Relaxed surfaces of Zr2RhGe2 (C2/m)

Miller indices refer to the conventional cell with roughly a = 10.4 Å, b = 4.1 Å, c = 9.7 Å, beta = 118.1°. A slab's termination, or an adsorbate's site, needn't be the most stable one. Unless it was free, the lattice is the bulk crystal's, which may come from another functional.

A (20-1) slab (8 Ge, 4 Rh and 8 Zr atoms), relaxed in RPBE:
20
Lattice="4.0963 0 0 -2.0482 8.6626 0 0 0 23.5658" pbc="T T F"
Ge 2.048 0.708 7.26
Zr 2.048 7.363 7.689
Zr 2.048 3.371 8.127
Ge 0 5.416 8.257
Rh 0 1.297 8.748
Rh 0 7.761 9.451
Ge 0 3.556 10.167
Zr 2.048 5.509 10.574
Ge 2.048 8.337 10.721
Zr 2.048 1.836 10.942
Zr 0 7.602 12.624
Ge 0 1.101 12.845
Zr 0 3.93 12.991
Ge 2.048 5.882 13.399
Rh 2.048 1.678 14.115
Rh 2.048 8.142 14.817
Ge 2.048 4.022 15.308
Zr 0 6.068 15.439
Zr 0 2.076 15.877
Ge 2.048 0.068 16.306

A (20-1) slab with O added as an adsorbate (16 Ge, 1 O, 8 Rh and 16 Zr atoms), relaxed in RPBE with the first 22 atoms held:
41
Lattice="8.1927 0 0 -2.0482 8.6626 0 0 0 23.5658" pbc="T T F"
Ge 2.048 0.708 6.01
Ge 6.145 0.708 6.01
Zr 2.048 7.363 6.439
Zr 6.145 7.363 6.439
Zr 2.048 3.371 6.877
Zr 6.145 3.371 6.877
Ge 0 5.416 7.007
Ge 4.096 5.416 7.007
Rh 0 1.297 7.498
Rh 4.096 1.297 7.498
Rh 0 7.761 8.201
Rh 4.096 7.761 8.201
Ge 0 3.556 8.917
Ge 4.096 3.556 8.917
Zr 2.048 5.509 9.324
Zr 6.145 5.509 9.324
Ge 2.048 8.337 9.471
Ge 6.145 8.337 9.471
Zr 2.048 1.836 9.692
Zr 6.145 1.836 9.692
Zr 0 7.602 11.374
Zr 4.096 7.602 11.374
Ge -0.002 1.112 11.614
Ge 4.103 1.094 11.621
Zr 0.004 3.97 11.659
Zr 4.099 3.92 11.759
Ge 6.129 5.91 12.145
Ge 2.067 5.918 12.157
Rh 2.056 1.65 12.88
Rh 6.142 1.649 12.896
Rh 2.02 8.131 13.605
Rh 6.195 8.147 13.605
Ge 1.879 3.982 13.858
Ge 6.317 3.986 13.852
Zr 0.002 6.08 14.17
Zr 4.101 5.641 14.549
Zr -0.012 2.044 14.696
Zr 4.092 2.417 14.797
Ge 6.119 0.009 14.917
Ge 2.106 0.183 15.028
O 4.109 4.165 15.88

A (20-1) slab with O added as an adsorbate (16 Ge, 1 O, 8 Rh and 16 Zr atoms), relaxed in RPBE with the first 22 atoms held:
41
Lattice="8.1927 0 0 -2.0482 8.6626 0 0 0 23.5658" pbc="T T F"
Ge 2.048 0.708 6.01
Ge 6.145 0.708 6.01
Zr 2.048 7.363 6.439
Zr 6.145 7.363 6.439
Zr 2.048 3.371 6.877
Zr 6.145 3.371 6.877
Ge 0 5.416 7.007
Ge 4.096 5.416 7.007
Rh 0 1.297 7.498
Rh 4.096 1.297 7.498
Rh 0 7.761 8.201
Rh 4.096 7.761 8.201
Ge 0 3.556 8.917
Ge 4.096 3.556 8.917
Zr 2.048 5.509 9.324
Zr 6.145 5.509 9.324
Ge 2.048 8.337 9.471
Ge 6.145 8.337 9.471
Zr 2.048 1.836 9.692
Zr 6.145 1.836 9.692
Zr 0 7.602 11.374
Zr 4.096 7.602 11.374
Ge -0.059 1.107 11.619
Ge 4.161 1.108 11.622
Zr 0.006 3.917 11.73
Zr 4.092 3.923 11.73
Ge 2.048 5.919 12.141
Ge 6.145 5.86 12.166
Rh 2.052 1.64 12.755
Rh 6.149 1.663 12.977
Rh 6.104 8.145 13.57
Rh 2.096 8.159 13.585
Ge 2.093 4.053 13.909
Ge 6.103 3.915 14.15
Zr -0.035 5.834 14.202
Zr 4.133 6.086 14.196
Zr 0.284 2.081 14.786
Zr 3.826 2.063 14.814
Ge 0 8.428 14.852
Ge 6.15 0.179 15.073
O 2.042 1.492 15.923

A (20-1) slab with O added as an adsorbate (16 Ge, 1 O, 8 Rh and 16 Zr atoms), relaxed in RPBE with the first 22 atoms held:
41
Lattice="8.1927 0 0 -2.0482 8.6626 0 0 0 23.5658" pbc="T T F"
Ge 2.048 0.708 6.01
Ge 6.145 0.708 6.01
Zr 2.048 7.363 6.439
Zr 6.145 7.363 6.439
Zr 2.048 3.371 6.877
Zr 6.145 3.371 6.877
Ge 0 5.416 7.007
Ge 4.096 5.416 7.007
Rh 0 1.297 7.498
Rh 4.096 1.297 7.498
Rh 0 7.761 8.201
Rh 4.096 7.761 8.201
Ge 0 3.556 8.917
Ge 4.096 3.556 8.917
Zr 2.048 5.509 9.324
Zr 6.145 5.509 9.324
Ge 2.048 8.337 9.471
Ge 6.145 8.337 9.471
Zr 2.048 1.836 9.692
Zr 6.145 1.836 9.692
Zr 0 7.602 11.374
Zr 4.096 7.602 11.374
Ge 0.003 1.085 11.642
Ge 4.098 1.118 11.589
Zr 4.098 3.944 11.717
Zr -0.004 3.913 11.76
Ge 2.048 5.883 12.137
Ge 6.143 5.885 12.14
Rh 2.084 1.706 12.834
Rh 6.114 1.705 12.835
Rh 2.043 8.148 13.526
Rh 6.162 8.086 13.574
Ge 2.063 4.01 14.001
Ge 6.126 4.015 14.001
Zr 0.009 6.018 14.188
Zr 4.087 5.974 14.19
Zr 4.097 2.071 14.652
Ge 6.143 0.038 14.861
Ge 2.061 0.07 14.899
Zr -0.005 2.196 15.004
O -0.032 2.656 16.723

A (20-1) slab (16 Ge, 8 Rh and 16 Zr atoms), relaxed in RPBE with the first 22 atoms held:
40
Lattice="8.1927 0 0 -2.0482 8.6626 0 0 0 23.5658" pbc="T T F"
Ge 2.048 0.708 6.01
Ge 6.145 0.708 6.01
Zr 2.048 7.363 6.439
Zr 6.145 7.363 6.439
Zr 2.048 3.371 6.877
Zr 6.145 3.371 6.877
Ge 0 5.416 7.007
Ge 4.096 5.416 7.007
Rh 0 1.297 7.498
Rh 4.096 1.297 7.498
Rh 0 7.761 8.201
Rh 4.096 7.761 8.201
Ge 0 3.556 8.917
Ge 4.096 3.556 8.917
Zr 2.048 5.509 9.324
Zr 6.145 5.509 9.324
Ge 2.048 8.337 9.471
Ge 6.145 8.337 9.471
Zr 2.048 1.836 9.692
Zr 6.145 1.836 9.692
Zr 0 7.602 11.374
Zr 4.096 7.602 11.374
Ge 0.001 1.1 11.595
Ge 4.097 1.099 11.596
Zr 0 3.929 11.741
Zr 4.097 3.928 11.742
Ge 2.048 5.882 12.148
Ge 6.145 5.882 12.148
Rh 2.049 1.677 12.864
Rh 6.146 1.677 12.864
Rh 2.053 8.139 13.568
Rh 6.149 8.139 13.567
Ge 2.05 4.021 14.06
Ge 6.147 4.021 14.061
Zr 0.002 6.066 14.188
Zr 4.098 6.065 14.188
Zr 0.003 2.076 14.629
Zr 4.099 2.076 14.629
Ge 2.051 0.066 15.055
Ge 6.147 0.065 15.056
